Relaxed structures from a DFT study of Pb on Si's site at the coherent twin boundary on (111) in SiC (F-43m)

They can include metastable forms and reference structures, such as a clean host or a free molecule. Learned potentials proposed many of the starting structures, and made any amorphous part.

A guest at one site (C168PbSi167), relaxed in r2SCAN:
336
Lattice="9.2414 -5.3355 0 0 10.671 0 0 0 35.2273" pbc="T T T"
C 7.673 -2.651 1.835
C 4.648 2.684 1.835
C 1.54 7.972 1.835
C 0.002 0.002 1.87
C 3.078 0.002 1.87
C 6.154 0.007 1.868
C 9.239 -0.008 1.868
C 1.54 2.666 1.87
C 7.71 2.671 1.868
C 3.082 5.327 1.868
C 6.167 5.342 1.868
C 4.612 8.006 1.868
Si 6.15 -3.55 2.494
Si 9.202 -3.534 2.456
Si 4.617 -0.886 2.499
Si 7.69 -0.883 2.494
Si 3.119 1.801 2.457
Si 6.171 1.786 2.494
Si 1.54 4.442 2.499
Si 7.705 4.449 2.499
Si 4.631 4.452 2.494
Si 0.001 7.102 2.494
Si 3.079 7.102 2.494
Si 1.54 9.738 2.457
C 9.027 -3.433 4.3
C 3.294 1.902 4.3
C 1.54 9.535 4.3
C 4.61 -0.883 4.391
C 7.67 -0.863 4.387
C 9.234 1.739 4.387
C 6.199 1.793 4.387
C 1.54 4.435 4.391
C 4.651 4.473 4.387
C 7.711 4.453 4.391
C 3.087 7.075 4.387
C 6.123 7.128 4.387
Si 6.149 -1.771 5.021
Si 9.201 -1.736 5.013
Pb 1.54 0.89 5.02
Si 4.677 0.903 5.013
Si 7.701 0.89 5.019
Si 9.224 3.502 5.013
Si 3.12 3.6 5.013
Si 6.172 3.564 5.021
Si 1.54 6.212 5.021
Si 4.62 6.225 5.019
Si 7.644 6.239 5.013
Si 3.097 8.837 5.013
C 7.703 -4.445 6.911
C 3.078 -1.777 6.911
C 6.16 -1.777 6.912
C 4.619 0.891 6.911
C 7.701 0.89 6.911
C 0 3.555 6.911
C 3.08 3.555 6.911
C 6.162 3.558 6.912
C 1.54 6.224 6.912
C 4.621 6.225 6.911
C 0.002 8.894 6.911
C 1.54 0.89 7.174
Si 4.62 -2.669 7.548
Si 7.7 -2.667 7.549
Si 6.162 0.001 7.548
Si 9.24 0.001 7.548
Si 4.621 2.669 7.549
Si 7.701 2.667 7.548
Si 3.082 5.337 7.548
Si 6.16 5.337 7.548
Si 1.54 8.003 7.549
Si 3.102 -0.012 7.602
Si 1.54 2.693 7.602
Si 9.22 5.323 7.602
C 4.622 -2.669 9.442
C 7.703 -2.669 9.446
C 6.163 0 9.442
C 4.619 2.667 9.446
C 7.7 2.667 9.442
C -0.001 5.338 9.442
C 3.081 5.338 9.442
C 6.159 5.336 9.442
C 1.54 8.006 9.446
C 3.099 -0.01 9.482
C 1.54 2.69 9.482
C 9.222 5.325 9.482
Si 6.162 -1.778 10.07
Si 9.237 -1.771 10.084
Si 1.54 0.89 10.077
Si 4.629 0.889 10.084
Si 7.701 0.89 10.069
Si 3.084 3.565 10.084
Si 6.16 3.557 10.069
Si 9.237 3.55 10.084
Si 1.54 6.226 10.069
Si 4.621 6.225 10.069
Si 7.693 6.225 10.084
Si 3.085 8.886 10.084
C 7.697 -4.443 11.967
C 6.16 -1.777 11.957
C 9.237 -1.775 11.967
C 1.54 0.89 11.963
C 4.625 0.892 11.967
C 7.701 0.89 11.957
C 3.085 3.56 11.967
C 6.162 3.558 11.957
C 1.54 6.224 11.957
C 4.621 6.225 11.957
C 0 8.888 11.967
C 3.081 8.888 11.967
Si 6.158 -3.555 12.589
Si 9.24 -3.556 12.589
Si 1.54 -0.89 12.589
Si 4.621 -0.889 12.589
Si 7.698 -0.888 12.589
Si 3.082 1.78 12.589
Si 6.164 1.781 12.589
Si 1.54 4.447 12.589
Si 4.624 4.448 12.589
Si 7.701 4.447 12.589
Si 0 7.111 12.589
Si 3.08 7.111 12.589
C 6.16 -3.556 14.475
C 1.54 -0.889 14.475
C 4.621 -0.889 14.474
C 7.7 -0.888 14.475
C 0 1.779 14.475
C 3.081 1.779 14.475
C 6.163 1.78 14.475
C 1.54 4.447 14.474
C 4.623 4.447 14.475
C 7.701 4.447 14.474
C 0 7.112 14.475
C 3.081 7.112 14.475
Si 4.62 -2.667 15.101
Si 7.701 -2.667 15.1
Si 0 0 15.101
Si 3.081 0 15.101
Si 6.161 0.001 15.101
Si 1.54 2.668 15.101
Si 4.622 2.669 15.1
Si 7.702 2.668 15.101
Si 0 5.335 15.101
Si 3.081 5.335 15.101
Si 6.162 5.337 15.101
Si 1.54 8.003 15.1
C 4.621 -2.667 16.986
C 7.701 -2.667 16.986
C 0 0 16.986
C 3.081 0 16.986
C 6.161 0.001 16.986
C 1.541 2.668 16.986
C 4.621 2.668 16.986
C 7.702 2.668 16.986
C 0 5.335 16.986
C 3.081 5.335 16.986
C 6.162 5.336 16.986
C 1.541 8.003 16.986
Si 7.702 -4.446 17.613
Si 3.081 -1.778 17.613
Si 6.161 -1.778 17.612
Si 1.541 0.89 17.612
Si 4.621 0.89 17.613
Si 7.701 0.89 17.613
Si 0 3.557 17.613
Si 3.081 3.557 17.613
Si 6.162 3.557 17.612
Si 1.541 6.225 17.612
Si 4.621 6.225 17.613
Si 0.001 8.893 17.613
C 7.702 -4.446 19.498
C 3.081 -1.778 19.498
C 6.161 -1.778 19.498
C 1.541 0.89 19.498
C 4.621 0.89 19.498
C 7.701 0.89 19.498
C 0 3.557 19.498
C 3.081 3.557 19.498
C 6.161 3.557 19.498
C 1.541 6.225 19.498
C 4.621 6.225 19.498
C 0 8.893 19.498
Si 6.161 -3.557 20.124
Si 1.541 -0.889 20.124
Si 4.621 -0.889 20.124
Si 7.701 -0.889 20.124
Si 0 1.779 20.124
Si 3.081 1.779 20.124
Si 6.161 1.779 20.124
Si 1.541 4.446 20.124
Si 4.621 4.447 20.124
Si 7.701 4.447 20.124
Si 0 7.114 20.124
Si 3.081 7.114 20.124
C 6.161 -3.557 22.01
C 1.54 -0.889 22.01
C 4.621 -0.889 22.01
C 7.701 -0.889 22.01
C 0 1.779 22.01
C 3.081 1.779 22.01
C 6.161 1.779 22.01
C 1.54 4.447 22.01
C 4.621 4.447 22.01
C 7.701 4.447 22.01
C 0 7.114 22.01
C 3.081 7.114 22.01
Si 4.621 -2.667 22.636
Si 7.701 -2.667 22.636
Si 0 0 22.636
Si 3.081 0 22.636
Si 6.161 0 22.636
Si 1.54 2.668 22.636
Si 4.621 2.668 22.636
Si 7.701 2.668 22.636
Si 0 5.336 22.636
Si 3.081 5.336 22.636
Si 6.161 5.336 22.636
Si 1.54 8.004 22.636
C 4.621 -2.667 24.52
C 7.701 -2.667 24.52
C 0 0 24.52
C 3.081 0 24.52
C 6.161 0 24.521
C 1.54 2.668 24.52
C 4.621 2.668 24.52
C 7.701 2.668 24.52
C 0 5.336 24.52
C 3.081 5.336 24.52
C 6.161 5.336 24.52
C 1.54 8.004 24.52
Si 7.701 -4.446 25.151
Si 3.08 -1.778 25.151
Si 6.161 -1.778 25.152
Si 1.54 0.89 25.151
Si 4.621 0.89 25.151
Si 7.701 0.89 25.151
Si 0 3.557 25.151
Si 3.081 3.557 25.151
Si 6.161 3.557 25.152
Si 1.54 6.225 25.152
Si 4.621 6.225 25.151
Si 0 8.893 25.151
C 7.701 -4.446 27.042
C 3.08 -1.778 27.042
C 6.161 -1.778 27.042
C 1.54 0.89 27.041
C 4.621 0.89 27.042
C 7.701 0.89 27.042
C 0 3.557 27.042
C 3.08 3.557 27.042
C 6.161 3.557 27.042
C 1.54 6.225 27.042
C 4.621 6.225 27.042
C 0 8.893 27.042
Si 4.621 -2.668 27.667
Si 7.701 -2.667 27.667
Si 0 0.001 27.666
Si 3.08 0.001 27.666
Si 6.161 0 27.667
Si 1.54 2.668 27.666
Si 4.621 2.668 27.667
Si 7.701 2.668 27.667
Si 0 5.336 27.667
Si 3.081 5.336 27.667
Si 6.161 5.336 27.667
Si 1.54 8.004 27.667
C 4.62 -2.667 29.552
C 7.701 -2.667 29.552
C 0 0.001 29.55
C 3.08 0.001 29.55
C 6.161 0.001 29.552
C 1.54 2.668 29.55
C 4.621 2.668 29.552
C 7.701 2.668 29.552
C 0 5.336 29.552
C 3.08 5.336 29.552
C 6.161 5.336 29.552
C 1.54 8.004 29.552
Si 6.16 -3.557 30.179
Si 1.54 -0.889 30.178
Si 4.619 -0.888 30.177
Si 7.701 -0.889 30.179
Si 0 1.779 30.178
Si 3.08 1.779 30.178
Si 6.161 1.779 30.179
Si 1.54 4.446 30.177
Si 4.621 4.447 30.179
Si 7.702 4.447 30.177
Si 0 7.114 30.179
Si 3.08 7.114 30.179
C 6.16 -3.556 32.065
C 1.54 -0.888 32.064
C 4.618 -0.887 32.06
C 7.7 -0.888 32.065
C 0 1.779 32.064
C 3.08 1.779 32.064
C 6.161 1.779 32.065
C 1.54 4.444 32.06
C 4.621 4.447 32.065
C 7.703 4.448 32.06
C 0 7.114 32.065
C 3.08 7.114 32.065
Si 7.701 -4.446 32.69
Si 3.08 -1.778 32.69
Si 6.156 -1.776 32.687
Si 1.54 0.89 32.691
Si 4.62 0.89 32.69
Si 7.701 0.89 32.693
Si 0 3.557 32.69
Si 3.08 3.557 32.69
Si 6.165 3.56 32.687
Si 1.54 6.22 32.687
Si 4.62 6.225 32.693
Si 0 8.893 32.69
C 7.701 -4.444 34.576
C 6.151 -1.773 34.569
C 9.24 -1.78 34.576
C 1.54 0.89 34.579
C 4.62 0.892 34.576
C 7.701 0.89 34.581
C 3.082 3.556 34.576
C 6.17 3.563 34.569
C 1.54 6.214 34.569
C 4.62 6.225 34.581
C 0.002 8.893 34.576
C 3.078 8.893 34.576
Si 4.616 -2.666 35.206
Si 7.688 -2.66 35.19
Si 0 0.001 35.205
Si 3.08 0.001 35.205
Si 6.157 0.003 35.206
Si 9.24 -0.004 35.206
Si 1.54 2.668 35.205
Si 4.633 2.676 35.19
Si 7.705 2.67 35.206
Si 3.081 5.332 35.206
Si 6.164 5.339 35.206
Si 1.54 7.989 35.19

A guest at one site (C168PbSi167), relaxed in r2SCAN:
336
Lattice="9.2414 -5.3355 0 0 10.671 0 0 0 35.2273" pbc="T T T"
C 4.621 -2.668 1.869
C 7.702 -2.668 1.869
C 0 0 1.871
C 3.081 0 1.871
C 6.162 0 1.871
C 1.541 2.667 1.871
C 4.621 2.667 1.871
C 7.701 2.667 1.869
C 0.001 5.335 1.869
C 3.081 5.335 1.871
C 6.161 5.335 1.869
C 1.541 8.004 1.869
Si 6.162 -3.557 2.494
Si 1.541 -0.889 2.497
Si 4.621 -0.889 2.497
Si 7.703 -0.89 2.496
Si 0.001 1.778 2.497
Si 3.081 1.778 2.499
Si 6.161 1.778 2.497
Si 1.541 4.446 2.497
Si 4.621 4.446 2.497
Si 7.701 4.445 2.496
Si 0.001 7.114 2.494
Si 3.081 7.114 2.496
C 6.162 -3.557 4.376
C 1.541 -0.89 4.384
C 4.622 -0.89 4.384
C 7.703 -0.89 4.382
C 0 1.778 4.384
C 3.081 1.778 4.385
C 6.162 1.778 4.384
C 1.541 4.446 4.384
C 4.621 4.446 4.384
C 7.701 4.445 4.382
C 0.001 7.114 4.376
C 3.081 7.115 4.382
Si 3.081 -1.778 5.01
Si 6.163 -1.781 5.005
Si 1.54 0.889 5.011
Si 4.622 0.889 5.011
Si 7.705 0.889 5.005
Si 0.001 3.556 5.01
Si 3.081 3.557 5.011
Si 6.161 3.556 5.01
Si 1.539 6.227 5.005
Si 4.623 6.227 5.005
Si 7.699 6.225 5.005
Si 0 8.89 5.005
C 3.081 -1.778 6.897
C 6.164 -1.784 6.888
C 1.538 0.887 6.898
C 4.624 0.887 6.898
C 7.708 0.889 6.888
C 0.001 3.556 6.897
C 3.081 3.56 6.898
C 6.161 3.556 6.897
C 9.239 3.552 6.888
C 1.538 6.23 6.888
C 4.624 6.23 6.888
C 7.696 6.224 6.888
Si 4.623 -2.665 7.527
Si 7.703 -2.671 7.527
Si 3.081 -0.001 7.529
Si 6.175 -0.008 7.513
Si 1.54 2.668 7.529
Si 4.622 2.668 7.529
Si 7.7 2.664 7.527
Si 0.004 5.335 7.527
Si 6.158 5.335 7.527
Si 9.229 5.328 7.513
Si 3.081 5.35 7.513
Si 1.539 8.006 7.527
C 4.625 -2.659 9.421
C 7.707 -2.675 9.421
C 3.081 0.002 9.426
C 6.19 -0.017 9.39
C 1.543 2.666 9.426
C 4.619 2.666 9.426
C 7.696 2.66 9.421
C 0.01 5.334 9.421
C 6.152 5.334 9.421
C 9.213 5.319 9.39
C 3.081 5.368 9.39
C 1.537 8.012 9.421
Si 6.173 -1.784 10.047
Si 1.502 0.867 10.01
Si 4.66 0.867 10.01
Si 7.712 0.882 10.047
Si 3.081 3.602 10.01
Si 9.23 3.551 10.047
Si 1.542 6.237 10.047
Si 4.62 6.237 10.047
Si 7.691 6.217 10.047
Si 3.081 -1.775 10.051
Si 0.004 3.555 10.051
Si 6.158 3.555 10.051
C 3.081 -1.768 11.942
C 6.192 -1.805 11.94
C 1.328 0.766 11.853
C 4.834 0.766 11.853
C 7.739 0.876 11.94
C 9.211 3.531 11.94
C 0.01 3.551 11.942
C 6.152 3.551 11.942
C 3.081 3.802 11.853
C 7.664 6.211 11.94
C 1.533 6.264 11.94
C 4.629 6.264 11.94
Si 6.161 -3.557 12.573
Si 9.186 -3.57 12.566
Si 4.66 -0.931 12.566
Si 7.713 -0.896 12.573
Pb 3.081 1.778 12.579
Si 6.217 1.766 12.566
Si 7.69 4.44 12.573
Si 1.524 4.501 12.566
Si 4.638 4.501 12.566
Si 0 7.114 12.573
Si 3.081 7.127 12.573
Si 1.502 9.74 12.566
C 6.161 -3.557 14.466
C 1.541 -0.888 14.464
C 4.62 -0.888 14.464
C 7.702 -0.89 14.464
C 0.002 1.778 14.464
C 6.16 1.778 14.464
C 1.542 4.445 14.464
C 4.62 4.445 14.464
C 7.701 4.446 14.464
C 0 7.114 14.466
C 3.081 7.115 14.464
C 3.081 1.778 14.734
Si 7.701 -2.667 15.097
Si 0 0 15.095
Si 6.162 0 15.095
Si 7.703 2.668 15.097
Si -0.001 5.336 15.097
Si 3.081 5.336 15.095
Si 6.162 5.336 15.097
Si 1.541 8.002 15.097
Si 4.621 8.002 15.097
Si 3.081 -0.025 15.153
Si 1.519 2.68 15.153
Si 4.643 2.68 15.153
C 7.7 -2.666 16.987
C 0.002 0.001 16.985
C 3.081 -0.022 17.028
C 6.16 0.001 16.985
C 9.239 0 16.987
C 1.521 2.679 17.028
C 4.64 2.679 17.028
C 7.703 2.67 16.987
C 3.081 5.334 16.985
C 6.164 5.336 16.987
C 1.542 8.001 16.987
C 4.62 8.001 16.987
Si 7.703 -4.444 17.615
Si 6.159 -1.779 17.615
Si 9.23 -1.772 17.635
Si 1.538 0.888 17.629
Si 4.624 0.888 17.629
Si 7.7 0.891 17.615
Si 3.081 3.56 17.629
Si 6.173 3.564 17.635
Si 1.54 6.222 17.615
Si 4.622 6.222 17.615
Si 0.003 8.893 17.615
Si 3.081 8.879 17.635
C 7.703 -4.445 19.503
C 6.16 -1.778 19.503
C 9.234 -1.774 19.516
C 1.539 0.888 19.513
C 4.623 0.888 19.513
C 7.7 0.89 19.503
C 3.081 3.559 19.513
C 6.169 3.561 19.516
C 1.54 6.223 19.503
C 4.622 6.223 19.503
C 0.002 8.893 19.503
C 3.081 8.884 19.516
Si 6.161 -3.557 20.13
Si 9.24 -3.556 20.136
Si 4.621 -0.892 20.136
Si 7.697 -0.887 20.136
Si 3.081 1.778 20.136
Si 6.163 1.78 20.136
Si 1.538 4.447 20.136
Si 4.623 4.447 20.136
Si 7.706 4.449 20.136
Si 0.001 7.114 20.13
Si 3.081 7.108 20.136
Si 1.541 9.779 20.136
C 6.161 -3.557 22.017
C 1.541 -0.89 22.021
C 4.621 -0.89 22.021
C 7.699 -0.888 22.021
C 0 1.779 22.021
C 3.081 1.778 22.021
C 6.162 1.779 22.021
C 1.54 4.447 22.021
C 4.622 4.447 22.021
C 7.705 4.448 22.021
C 0.001 7.114 22.017
C 3.081 7.111 22.021
Si 7.701 -2.667 22.646
Si 0.002 0 22.648
Si 3.081 -0.001 22.646
Si 6.16 0 22.648
Si 1.54 2.668 22.646
Si 4.622 2.668 22.646
Si 7.703 2.668 22.646
Si -0.001 5.336 22.646
Si 3.081 5.334 22.648
Si 6.163 5.336 22.646
Si 1.541 8.002 22.646
Si 4.621 8.002 22.646
C 4.621 -2.669 24.531
C 7.701 -2.668 24.531
C 0.001 0 24.532
C 3.081 0 24.531
C 6.161 0 24.532
C 1.541 2.668 24.531
C 4.621 2.668 24.531
C 7.702 2.668 24.531
C 0 5.336 24.531
C 3.081 5.335 24.532
C 6.162 5.336 24.531
C 1.541 8.002 24.531
Si 7.702 -4.446 25.162
Si 3.081 -1.779 25.162
Si 6.161 -1.779 25.162
Si 1.541 0.889 25.163
Si 4.621 0.889 25.163
Si 7.702 0.889 25.162
Si 0 3.557 25.162
Si 3.081 3.556 25.163
Si 6.162 3.557 25.162
Si 1.541 6.224 25.162
Si 4.621 6.224 25.162
Si 0.001 8.892 25.162
C 7.702 -4.446 27.053
C 3.081 -1.779 27.053
C 6.162 -1.779 27.053
C 1.541 0.889 27.053
C 4.621 0.889 27.053
C 7.702 0.889 27.053
C 0.001 3.557 27.053
C 3.081 3.557 27.053
C 6.162 3.557 27.053
C 1.541 6.224 27.053
C 4.621 6.224 27.053
C 0.001 8.892 27.053
Si 4.621 -2.668 27.677
Si 7.702 -2.668 27.677
Si 0.001 0 27.677
Si 3.081 0 27.677
Si 6.162 0 27.677
Si 1.541 2.667 27.677
Si 4.621 2.667 27.677
Si 7.702 2.667 27.677
Si 0.001 5.335 27.677
Si 3.081 5.335 27.677
Si 6.162 5.335 27.677
Si 1.541 8.003 27.677
C 4.621 -2.668 29.562
C 7.702 -2.668 29.562
C 0.001 0 29.562
C 3.081 0 29.562
C 6.162 0 29.562
C 1.541 2.667 29.562
C 4.621 2.667 29.562
C 7.702 2.667 29.562
C 0.001 5.335 29.562
C 3.081 5.335 29.562
C 6.162 5.335 29.562
C 1.541 8.003 29.562
Si 6.162 -3.557 30.189
Si 1.541 -0.89 30.189
Si 4.621 -0.89 30.189
Si 7.702 -0.89 30.189
Si 0.001 1.778 30.189
Si 3.081 1.778 30.189
Si 6.162 1.778 30.189
Si 1.541 4.446 30.189
Si 4.621 4.446 30.189
Si 7.702 4.446 30.189
Si 0.001 7.114 30.189
Si 3.081 7.114 30.189
C 6.162 -3.557 32.074
C 1.541 -0.89 32.074
C 4.622 -0.89 32.074
C 7.702 -0.89 32.074
C 0.001 1.778 32.074
C 3.081 1.778 32.074
C 6.162 1.778 32.074
C 1.541 4.446 32.074
C 4.621 4.446 32.074
C 7.702 4.446 32.074
C 0.001 7.114 32.074
C 3.081 7.114 32.074
Si 7.702 -4.447 32.7
Si 3.081 -1.779 32.7
Si 6.162 -1.779 32.7
Si 1.541 0.889 32.701
Si 4.621 0.889 32.701
Si 7.702 0.889 32.7
Si 0.001 3.557 32.7
Si 3.081 3.557 32.701
Si 6.161 3.557 32.7
Si 1.541 6.224 32.7
Si 4.621 6.224 32.7
Si 0.001 8.892 32.7
C 7.702 -4.447 34.586
C 3.081 -1.778 34.586
C 6.162 -1.779 34.586
C 1.541 0.889 34.586
C 4.621 0.889 34.586
C 7.702 0.889 34.586
C 0.001 3.556 34.586
C 3.081 3.557 34.586
C 6.161 3.556 34.586
C 1.541 6.225 34.586
C 4.621 6.225 34.586
C 0.001 8.892 34.586
Si 4.621 -2.668 35.212
Si 7.702 -2.668 35.212
Si 0.001 0 35.213
Si 3.081 0 35.213
Si 6.162 0 35.213
Si 1.541 2.667 35.213
Si 4.621 2.667 35.213
Si 7.701 2.667 35.212
Si 0.001 5.335 35.212
Si 3.081 5.335 35.213
Si 6.161 5.335 35.212
Si 1.541 8.003 35.212
